Relaxed structures from a DFT study of interstitial O in amorphous In2O3

They can include metastable forms and reference structures, such as a clean host or a free molecule. Learned potentials proposed many of the starting structures, and made any amorphous part.

A periodic cell (In72O109, charge -2), relaxed in HSE06:
181
Lattice="13.4645 0 0 0 13.4645 0 0 0 13.4645" pbc="T T T"
O 0.597 4.261 0.084
O 8.386 1.679 0.249
O 2.826 1.944 0.183
O 4.334 7.558 0.174
In 7.089 0.037 0.297
In 0.896 0.619 0.341
In 7.823 5.115 0.314
In 13.387 6.637 0.299
In 10.391 1.082 0.448
In 3.909 13.44 0.512
In 4.728 2.986 0.563
In 10.456 7.763 0.58
O 5.582 11.984 0.601
O 11.505 5.931 0.731
In 6.334 7.803 0.848
In 8.87 10.639 0.761
In 3.167 6.011 0.879
O 12.512 8.511 0.865
O 2.09 12.49 0.996
O 12.36 0.426 1.096
O 11.384 2.954 1.102
O 8.635 6.967 1.186
O 9.974 12.525 1.204
O 13.108 10.989 1.725
O 6.385 5.907 1.822
O 10.167 9.472 1.838
O 3.449 4.207 1.991
O 1.233 5.984 2.025
O 2.272 9.188 1.977
In 1.278 3.863 2.087
O 8.829 4.361 2.144
O 0.944 1.81 2.224
In 10.967 4.676 2.246
O 5.699 9.164 2.247
O 5.984 3.052 2.283
O 7.222 0.459 2.374
O 4.053 0.835 2.446
In 11.763 12.359 2.429
In 8.093 2.484 2.491
In 5.883 11.182 2.545
In 1.734 11.165 2.59
O 9.974 1.392 2.741
O 7.984 11.13 2.662
In 12.262 1.833 2.8
In 12.427 9.247 2.849
O 3.78 6.751 3.122
In 5.149 5.005 3.202
In 8.351 6.327 3.19
O 3.817 11.047 3.196
In 8.93 13.021 3.215
O 12.732 3.843 3.288
In 4.028 8.89 3.391
In 2.403 1.261 3.7
In 5.658 1.263 3.686
O 10.386 5.982 3.724
In 1.778 6.954 3.798
O 12.547 0.14 3.909
In 9.252 9.766 3.893
O 10.47 11.666 3.924
O 13.386 7.792 4.037
O 8.016 8.162 4.1
O 1.917 12.741 4.109
O 0.185 10.686 4.271
O 5.893 12.416 4.288
O 11.08 8.963 4.414
O 1.824 3.111 4.512
O 7.285 2.292 4.55
O 6.91 5.821 4.633
O 2.507 8.7 4.898
In 3.853 12.221 4.916
O 4.879 4.058 5
O 4.085 0.909 5.121
In 11.55 7.069 5.084
O 5.304 9.471 5.17
In 0.018 3.866 5.294
O 8.726 13.285 5.318
O 1.583 5.589 5.447
In 0.154 12.566 5.383
In 6.66 7.904 5.636
In 6.92 4.152 5.826
In 0.594 9.326 5.792
O 8.623 10.579 5.791
In 3.099 4.152 5.936
In 7.018 11.85 5.936
In 10.303 12.079 6.009
O 12.343 5.367 6.083
O 12.065 2.647 6.214
O 8.892 3.42 6.434
In 8.084 1.446 6.478
O 1.249 0.463 6.566
O 10.055 6.46 6.742
O 4.946 7.207 6.685
O 12.836 7.895 6.724
In 3.853 9.043 6.662
In 10.689 4.254 6.752
O 3.567 11.452 6.79
O 12.02 13.028 6.767
O 6.408 0.106 6.935
In 4.739 1.273 7.116
O 6.377 2.655 7.215
O 0.555 11.008 7.238
In 1.191 6.523 7.291
O 3.396 2.74 7.372
O 7.693 8.346 7.449
O 1.896 8.494 7.408
In 13.118 1.436 7.608
O 10.599 10.849 7.618
O 6.965 5.279 7.755
O 2.949 5.39 7.848
O 6.908 11.268 7.957
In 2.027 12.646 8.035
O 0.711 3.347 8.066
In 8.761 10.003 8.111
O 8.935 0.594 8.214
In 8.539 6.653 8.161
In 11.603 7.024 8.166
In 4.971 6.027 8.351
In 12.257 11.696 8.547
O 4.42 9.56 8.598
O 3.97 0.027 8.689
In 4.898 11.53 8.651
O 10.973 4.967 8.759
In 6.872 3.433 9.032
O 13.46 6.321 8.973
In 2.65 3.62 9.07
O 10.284 8.262 9.15
In 1.257 9.603 9.069
O 0.279 13.331 9.098
O 12.02 2.097 9.358
In 7.571 12.919 9.385
In 12.888 4.179 9.472
O 2.374 11.273 9.609
O 5.114 4.321 9.677
O 12.8 9.987 9.749
In 10.107 1.385 9.781
O 8.781 3.171 9.937
O 8.701 11.112 9.907
O 11.23 12.862 10.092
O 6.432 1.707 10.238
O 8.407 6.276 10.167
O 4.852 6.817 10.245
O 2.263 8.241 10.268
In 4.355 8.751 10.48
O 5.819 12.301 10.482
O 3.128 2.339 10.595
O 1.394 4.619 10.605
In 9.868 4.882 10.71
In 4.595 0.826 10.756
O 6.435 9.246 10.773
In 12.845 0.512 10.917
In 1.08 6.708 10.898
In 11.399 8.805 10.886
O 8.714 0.416 11.044
O 11.861 4.551 11.24
In 9.785 12.012 11.365
In 7.877 7.956 11.46
In 5.307 5.301 11.582
O 12.773 7.427 11.698
In 2.192 11.584 11.652
In 7.807 2.454 11.819
O 11.139 1.54 11.999
O 3.395 13.135 11.969
O 9.849 8.021 12.082
O 4.022 10.125 12.084
In 6.159 10.812 12.142
O 0.393 1.906 12.151
In 2.09 3.285 12.176
O 11.047 10.558 12.261
O 0.255 12.535 12.253
O 9.097 4.142 12.474
O 6.773 6.553 12.546
O 1.256 9.975 12.513
In 12.299 3.291 12.748
O 6.37 3.807 12.742
O 8.043 11.903 12.75
O 3.739 4.601 12.787
O 5.491 1.165 13.037
O 1.8 6.984 12.952
In 12.918 10.642 13.134
O 7.398 9.366 13.325
In 2.772 8.917 13.418
